Relaxed surfaces of Ba2Zn2As2O (P-4m2)

Miller indices refer to the conventional cell with roughly a = 4.2 Å, c = 9.4 Å. A slab's termination, or an adsorbate's site, needn't be the most stable one. Unless it was free, the lattice is the bulk crystal's, which may come from another functional.

A (112) slab with C added as an adsorbate (6 As, 6 Ba, 1 C, 3 O and 6 Zn atoms), relaxed in RPBE with the first 12 atoms held:
22
Lattice="5.9519 0 0 0 11.5224 0 0 0 21.8441" pbc="T T F"
As 1.474 4.729 6.502
Ba 4.751 10.646 6.79
Zn 0.199 2.841 7.272
Zn 2.854 2.89 7.298
As 1.633 0.605 7.466
Ba 4.339 6.3 7.526
O 5.433 8.539 7.455
Ba 1.493 8.934 9.133
As 4.535 3.164 9.165
Zn 0.178 1.15 9.672
Zn 2.999 1.15 9.672
O 2.924 6.911 9.672
Ba 1.525 4.872 10.203
As 4.564 10.641 10.155
O 5.48 5.284 11.812
As 1.655 1.654 11.896
Ba 4.338 7.521 11.859
Zn 2.903 10.927 12.024
Zn 0.139 11.022 12.194
Ba 4.778 3.204 12.553
C 1.491 9.572 12.674
As 1.437 7.966 13.509

A (112) slab with C added as an adsorbate (6 As, 6 Ba, 1 C, 3 O and 6 Zn atoms), relaxed in RPBE with the first 12 atoms held:
22
Lattice="5.9519 0 0 0 11.5224 0 0 0 21.8441" pbc="T T F"
As 1.474 4.729 6.502
Ba 4.751 10.646 6.79
Zn 0.199 2.841 7.272
Zn 2.854 2.89 7.298
As 1.633 0.605 7.466
Ba 4.339 6.3 7.526
O 5.433 8.539 7.455
Ba 1.493 8.934 9.133
As 4.535 3.164 9.165
Zn 0.178 1.15 9.672
Zn 2.999 1.15 9.672
O 2.924 6.911 9.672
As 4.613 10.655 10.13
Ba 1.5 4.825 10.159
Ba 4.271 7.523 11.782
As 1.679 1.681 11.874
O 5.542 5.346 11.857
Zn 3.121 11.082 12.147
Zn 5.847 11.381 12.533
Ba 4.806 3.229 12.552
C 2.281 9.413 12.924
As 0.714 9.287 13.749

A (112) slab with C added as an adsorbate (6 As, 6 Ba, 1 C, 3 O and 6 Zn atoms), relaxed in RPBE with the first 12 atoms held:
22
Lattice="5.9519 0 0 0 11.5224 0 0 0 21.8441" pbc="T T F"
As 1.474 4.729 6.502
Ba 4.751 10.646 6.79
Zn 0.199 2.841 7.272
Zn 2.854 2.89 7.298
As 1.633 0.605 7.466
Ba 4.339 6.3 7.526
O 5.433 8.539 7.455
Ba 1.493 8.934 9.133
As 4.535 3.164 9.165
Zn 0.178 1.15 9.672
Zn 2.999 1.15 9.672
O 2.924 6.911 9.672
As 4.506 10.675 10.107
Ba 1.567 4.824 10.167
Ba 4.516 7.468 11.813
As 1.638 1.613 11.892
O 5.588 5.264 11.878
Zn 0.154 11.015 12.039
Ba 4.808 3.154 12.534
Zn 3.301 11.231 12.485
C 0.825 9.247 12.726
As 2.327 9.171 13.691

A (112) slab with C added as an adsorbate (6 As, 6 Ba, 1 C, 3 O and 6 Zn atoms), relaxed in RPBE with the first 12 atoms held:
22
Lattice="5.9519 0 0 0 11.5224 0 0 0 21.8441" pbc="T T F"
As 1.474 4.729 6.502
Ba 4.751 10.646 6.79
Zn 0.199 2.841 7.272
Zn 2.854 2.89 7.298
As 1.633 0.605 7.466
Ba 4.339 6.3 7.526
O 5.433 8.539 7.455
Ba 1.493 8.934 9.133
As 4.535 3.164 9.165
Zn 0.178 1.15 9.672
Zn 2.999 1.15 9.672
O 2.924 6.911 9.672
Ba 1.439 4.898 10.115
As 4.614 10.674 10.229
As 1.791 1.935 11.848
O 5.485 5.396 11.846
Ba 4.15 7.467 11.812
C 4.815 10.484 12.276
Zn 0.276 0.278 12.618
Ba 4.79 3.307 12.553
Zn 2.803 10.729 12.564
As 0.653 9.294 12.774

A (112) slab with C added as an adsorbate (6 As, 6 Ba, 1 C, 3 O and 6 Zn atoms), relaxed in RPBE with the first 12 atoms held:
22
Lattice="5.9519 0 0 0 11.5224 0 0 0 21.8441" pbc="T T F"
As 1.474 4.729 6.502
Ba 4.751 10.646 6.79
Zn 0.199 2.841 7.272
Zn 2.854 2.89 7.298
As 1.633 0.605 7.466
Ba 4.339 6.3 7.526
O 5.433 8.539 7.455
Ba 1.493 8.934 9.133
As 4.535 3.164 9.165
Zn 0.178 1.15 9.672
Zn 2.999 1.15 9.672
O 2.924 6.911 9.672
As 4.557 10.708 10.117
Ba 1.465 4.85 10.236
As 1.659 1.638 11.832
O 5.393 5.144 11.876
Ba 4.265 7.333 11.886
C 4.472 10.98 11.997
Ba 4.744 2.974 12.544
Zn 0.361 11.1 12.585
Zn 2.759 10.458 12.674
As 1.157 8.783 13.029

A (112) slab with C added as an adsorbate (6 As, 6 Ba, 1 C, 3 O and 6 Zn atoms), relaxed in RPBE with the first 12 atoms held:
22
Lattice="5.9519 0 0 0 11.5224 0 0 0 21.8441" pbc="T T F"
As 1.474 4.729 6.502
Ba 4.751 10.646 6.79
Zn 0.199 2.841 7.272
Zn 2.854 2.89 7.298
As 1.633 0.605 7.466
Ba 4.339 6.3 7.526
O 5.433 8.539 7.455
Ba 1.493 8.934 9.133
As 4.535 3.164 9.165
Zn 0.178 1.15 9.672
Zn 2.999 1.15 9.672
O 2.924 6.911 9.672
As 4.497 10.655 10.183
Ba 1.625 4.781 10.251
C 5.146 4.927 11.618
Ba 4.213 7.64 11.736
As 1.564 1.545 11.862
Zn 0.163 10.81 12.069
Zn 2.798 10.831 12.083
O 4.044 5.017 12.262
Ba 4.586 2.471 12.655
As 1.442 8.986 12.926

A (112) slab (6 As, 6 Ba, 3 O and 6 Zn atoms), relaxed in RPBE with the first 12 atoms held:
21
Lattice="5.9519 0 0 0 11.5224 0 0 0 21.8441" pbc="T T F"
As 1.474 4.729 6.502
Ba 4.751 10.646 6.79
Zn 0.199 2.841 7.272
Zn 2.854 2.89 7.298
As 1.633 0.605 7.466
Ba 4.339 6.3 7.526
O 5.433 8.539 7.455
Ba 1.493 8.934 9.133
As 4.535 3.164 9.165
Zn 0.178 1.15 9.672
Zn 2.999 1.15 9.672
O 2.924 6.911 9.672
Ba 1.497 4.893 10.214
As 4.525 10.658 10.175
Ba 4.344 7.526 11.817
As 1.628 1.68 11.886
O 5.431 5.281 11.885
Zn 2.848 10.927 12.056
Zn 0.197 10.966 12.061
Ba 4.75 3.171 12.547
As 1.466 9.087 12.85
